Relaxed surfaces of ZnCd3Te2Se2 (Pmn21)

Miller indices refer to the conventional cell with roughly a = 8.8 Å, b = 7.6 Å, c = 7.2 Å. A slab's termination, or an adsorbate's site, needn't be the most stable one. Unless it was free, the lattice is the bulk crystal's, which may come from another functional.

A (100) slab (12 Cd, 8 Se, 8 Te and 4 Zn atoms), relaxed in r2SCAN+rVV10 with the first 16 atoms held:
32
Lattice="7.2054 0 0 0 7.5613 0 0 0 29.7466" pbc="T T F"
Te 4.712 1.334 11.551
Zn 0.144 1.382 11.551
Cd 3.73 6.263 11.551
Te 0.919 6.426 11.551
Se 0.889 2.49 13.627
Cd 3.531 2.602 13.74
Cd 7.134 4.96 13.722
Se 4.491 5.071 13.835
Te 4.521 1.135 15.911
Cd 0.127 1.298 15.911
Te 1.11 6.227 15.911
Zn 3.747 6.179 15.911
Se 4.491 5.071 17.988
Cd 3.531 2.602 18.082
Cd 7.134 4.96 18.101
Se 0.889 2.49 18.196
Te 4.495 1.227 6.918
Te 1.106 6.102 6.907
Cd 7.072 0.832 7.822
Zn 3.464 6.605 7.803
Cd 3.619 2.526 9.229
Cd 0.031 5.023 9.245
Se 4.538 5.058 9.317
Se 0.945 2.514 9.534
Te 4.669 1.339 20.323
Zn 0.129 1.417 20.288
Cd 3.705 6.251 20.267
Te 0.875 6.425 20.32
Cd 3.202 3.045 21.962
Cd 6.771 4.585 21.963
Se 0.778 2.369 22.421
Se 4.377 5.227 22.603

A (010) slab (12 Cd, 8 Se, 8 Te and 4 Zn atoms), relaxed in r2SCAN+rVV10:
32
Lattice="7.2054 0 0 0 8.7214 0 0 0 27.2317" pbc="T T F"
Te 4.367 4.361 6.944
Te 4.628 0 7.11
Cd 6.892 4.361 7.949
Zn 6.967 0 8.051
Se 0.936 2.077 8.555
Cd 3.685 2.19 8.553
Cd 3.685 6.531 8.553
Se 0.936 6.644 8.555
Cd 0.011 2.17 11.065
Se 4.564 2.281 11.078
Se 4.564 6.44 11.078
Cd 0.011 6.551 11.065
Zn 3.834 4.361 12.184
Cd 3.814 0 12.275
Te 1.195 4.361 12.316
Te 1.006 0 12.52
Te 4.608 4.361 14.711
Te 4.798 0 14.915
Zn 0.231 0 15.048
Cd 0.211 4.361 14.956
Se 0.962 2.079 16.153
Cd 3.613 2.191 16.167
Cd 3.613 6.531 16.167
Se 0.962 6.642 16.153
Cd 0.082 2.17 18.679
Se 4.538 2.283 18.677
Se 4.538 6.438 18.677
Cd 0.082 6.551 18.679
Zn 3.364 4.361 19.18
Cd 3.289 0 19.283
Te 1.025 4.361 20.121
Te 0.764 0 20.288

A (230) slab (30 Cd, 20 Se, 20 Te and 10 Zn atoms), relaxed in r2SCAN+rVV10:
80
Lattice="7.2054 0 0 0 30.2201 0 0 0 23.3247" pbc="T T F"
Te 4.459 23.137 6.941
Te 1.109 3.378 6.97
Te 4.738 8.105 7.11
Se 0.851 25.833 7.126
Se 4.46 0.563 7.16
Se 0.91 10.553 7.247
Te 0.947 18.622 7.157
Se 4.545 15.474 7.256
Cd 6.895 1.168 7.749
Zn 3.413 2.598 7.769
Cd 6.941 16.246 7.774
Cd 3.289 25.449 7.845
Cd 3.391 10.358 7.901
Cd 3.444 17.727 7.863
Cd 7.011 23.586 7.869
Zn 7.116 8.531 7.972
Te 4.586 4.338 9.33
Cd 0.035 11.883 9.33
Zn 3.869 14.426 9.335
Te 1.195 14.452 9.327
Cd 0.001 27.009 9.3
Cd 3.625 22.157 9.428
Cd 3.791 29.563 9.401
Cd 0.236 4.357 9.456
Se 0.98 6.961 9.46
Cd 3.668 7.025 9.456
Se 4.584 12.05 9.499
Zn 0.258 19.527 9.524
Te 4.789 19.581 9.479
Te 0.953 29.662 9.541
Se 0.956 21.922 9.56
Se 4.543 26.981 9.555
Cd 0.04 8.138 11.643
Cd 0.236 15.738 11.631
Te 4.605 15.653 11.564
Se 0.976 18.337 11.583
Cd 0.008 23.264 11.643
Se 4.547 23.407 11.622
Te 1.147 25.832 11.594
Zn 3.803 25.776 11.58
Te 4.749 0.613 11.731
Zn 0.2 0.668 11.745
Se 0.944 3.037 11.703
Cd 3.611 3.181 11.682
Se 4.579 8.108 11.742
Cd 3.839 10.707 11.694
Cd 3.643 18.307 11.681
Te 1.003 10.792 11.76
Se 4.558 4.522 13.764
Te 1.186 6.864 13.845
Zn 3.861 6.918 13.801
Se 0.981 14.394 13.826
Te 4.556 27.003 13.784
Se 0.94 29.683 13.77
Cd 0.022 4.287 13.897
Cd 0.065 19.42 13.869
Se 4.583 19.484 13.865
Cd 3.839 22.088 13.869
Cd 0.189 27.102 13.924
Zn 0.267 12.019 13.989
Te 4.798 11.993 13.997
Cd 3.638 14.562 13.995
Te 0.983 22.106 13.994
Cd 3.603 29.656 14.025
Cd 6.994 16.087 15.424
Zn 3.513 17.914 15.353
Cd 6.892 0.996 15.48
Cd 3.409 2.859 15.456
Cd 7.047 8.718 15.461
Cd 3.338 10.199 15.551
Zn 7.016 23.847 15.556
Cd 3.292 25.277 15.576
Se 0.942 10.971 16.069
Se 4.513 15.891 16.078
Se 4.454 0.612 16.199
Te 4.55 7.822 16.168
Te 1.135 18.34 16.214
Se 0.858 25.881 16.165
Te 0.856 3.308 16.383
Te 4.712 23.067 16.354

A (110) slab (12 Cd, 8 Se, 8 Te and 4 Zn atoms), relaxed in r2SCAN+rVV10 with the first 14 atoms held:
32
Lattice="7.2054 0 0 0 11.5428 0 0 0 24.8999" pbc="T T F"
Se 0.889 9.789 10.183
Cd 3.531 9.948 10.193
Zn 0.144 7.495 10.706
Te 4.712 7.464 10.67
Te 1.11 2.421 11.51
Zn 3.747 2.389 11.474
Se 4.491 0.095 11.997
Cd 7.134 11.479 11.987
Se 0.889 6.652 12.903
Cd 3.531 6.639 13.062
Te 4.521 4.039 13.376
Cd 0.127 4.145 13.499
Cd 3.73 10.692 14.394
Te 0.919 10.799 14.517
Se 0.758 1.736 7.19
Te 4.361 10.462 7.536
Cd 3.178 1.35 7.931
Cd 6.892 11.205 8.28
Te 0.787 6.094 8.551
Cd 0.061 3.454 9.072
Se 4.539 3.167 9.285
Cd 3.301 5.465 9.339
Cd 7.193 8.151 14.943
Se 4.497 8.176 14.984
Zn 6.899 1.163 15.785
Cd 3.665 3.146 15.938
Se 0.912 3.227 15.88
Te 4.591 0.623 16.652
Zn 3.385 6.859 16.684
Cd 6.84 5.185 17.098
Te 1.029 7.512 17.457
Se 4.366 4.975 17.719

A (120) slab (18 Cd, 12 Se, 12 Te and 6 Zn atoms), relaxed in r2SCAN+rVV10:
48
Lattice="7.2054 0 0 0 19.0111 0 0 0 24.0726" pbc="T T F"
Te 4.711 16.452 6.955
Se 0.895 18.845 7.372
Se 4.536 4.755 7.915
Zn 7.08 16.762 7.869
Cd 3.375 18.588 8.008
Te 0.941 7.911 8.179
Te 4.444 12.348 8.416
Cd 6.927 5.481 8.518
Cd 3.433 6.921 8.781
Se 0.986 15.003 9.113
Cd 3.739 14.959 9.132
Cd 6.943 12.684 9.452
Cd 0.016 0.962 9.564
Se 4.569 1.095 9.772
Te 1.184 3.515 9.849
Zn 3.859 3.477 9.862
Zn 0.252 8.533 10.637
Te 4.776 8.568 10.607
Cd 3.592 11.155 10.755
Se 0.931 10.914 10.993
Cd 0.053 15.983 11.422
Se 4.58 15.895 11.52
Cd 3.838 18.485 11.781
Te 1 18.597 11.846
Te 4.603 4.415 12.227
Cd 0.236 4.527 12.291
Se 0.977 7.117 12.552
Cd 3.656 7.029 12.65
Se 4.534 12.098 13.08
Cd 7.194 11.858 13.318
Zn 3.854 14.479 13.436
Te 1.173 14.444 13.466
Zn 0.256 0.524 14.211
Te 4.787 0.486 14.223
Se 0.966 2.906 14.301
Cd 3.619 3.039 14.508
Cd 3.34 10.329 14.62
Cd 0.137 8.053 14.94
Se 4.589 8.009 14.959
Cd 7.036 16.091 15.292
Cd 3.325 17.531 15.555
Te 0.841 10.664 15.656
Te 4.544 15.101 15.893
Cd 6.977 4.424 16.065
Zn 3.477 6.25 16.204
Se 0.933 18.257 16.157
Se 4.497 4.167 16.701
Te 1.108 6.56 17.117

A (210) slab (18 Cd, 12 Se, 12 Te and 6 Zn atoms), relaxed in r2SCAN+rVV10:
48
Lattice="7.2054 0 0 0 17.4572 0 0 0 23.405" pbc="T T F"
Te 1.051 11.957 6.897
Te 0.842 3.431 7.015
Se 0.817 16.336 7.071
Se 0.793 7.515 7.246
Cd 3.189 16.415 7.934
Cd 3.339 3.182 8.042
Cd 3.203 7.738 7.959
Zn 3.329 11.857 7.975
Cd 0.101 1.072 8.324
Cd 0.089 9.786 8.367
Zn 0.3 5.514 8.536
Te 4.778 5.522 8.533
Te 4.607 14.073 8.468
Cd 0.296 14.158 8.474
Se 4.561 9.881 8.596
Se 4.608 1 8.756
Se 0.997 5.486 10.918
Te 1.195 1.021 10.951
Zn 3.844 0.962 11.112
Cd 3.661 5.517 11.134
Te 0.99 9.927 11.062
Se 0.992 14.112 11.081
Cd 3.653 14.25 11.137
Cd 3.812 9.777 11.186
Cd 0.209 3.308 12.219
Te 4.592 3.159 12.343
Cd 0.058 7.568 12.271
Zn 0.242 12.124 12.293
Cd 0.05 16.292 12.268
Se 4.594 16.431 12.324
Se 4.599 7.6 12.487
Te 4.798 12.065 12.454
Se 1.005 12.086 14.649
Se 0.958 3.205 14.809
Te 1.176 7.563 14.872
Zn 3.902 7.572 14.869
Cd 3.899 16.385 14.931
Te 1.004 16.47 14.937
Cd 3.691 3.3 15.038
Cd 3.704 12.014 15.081
Zn 6.932 1.229 15.43
Cd 6.806 5.348 15.446
Cd 6.942 9.903 15.363
Cd 6.792 14.128 15.471
Se 4.396 5.571 16.159
Se 4.42 14.207 16.334
Te 4.445 9.655 16.39
Te 4.654 1.129 16.509
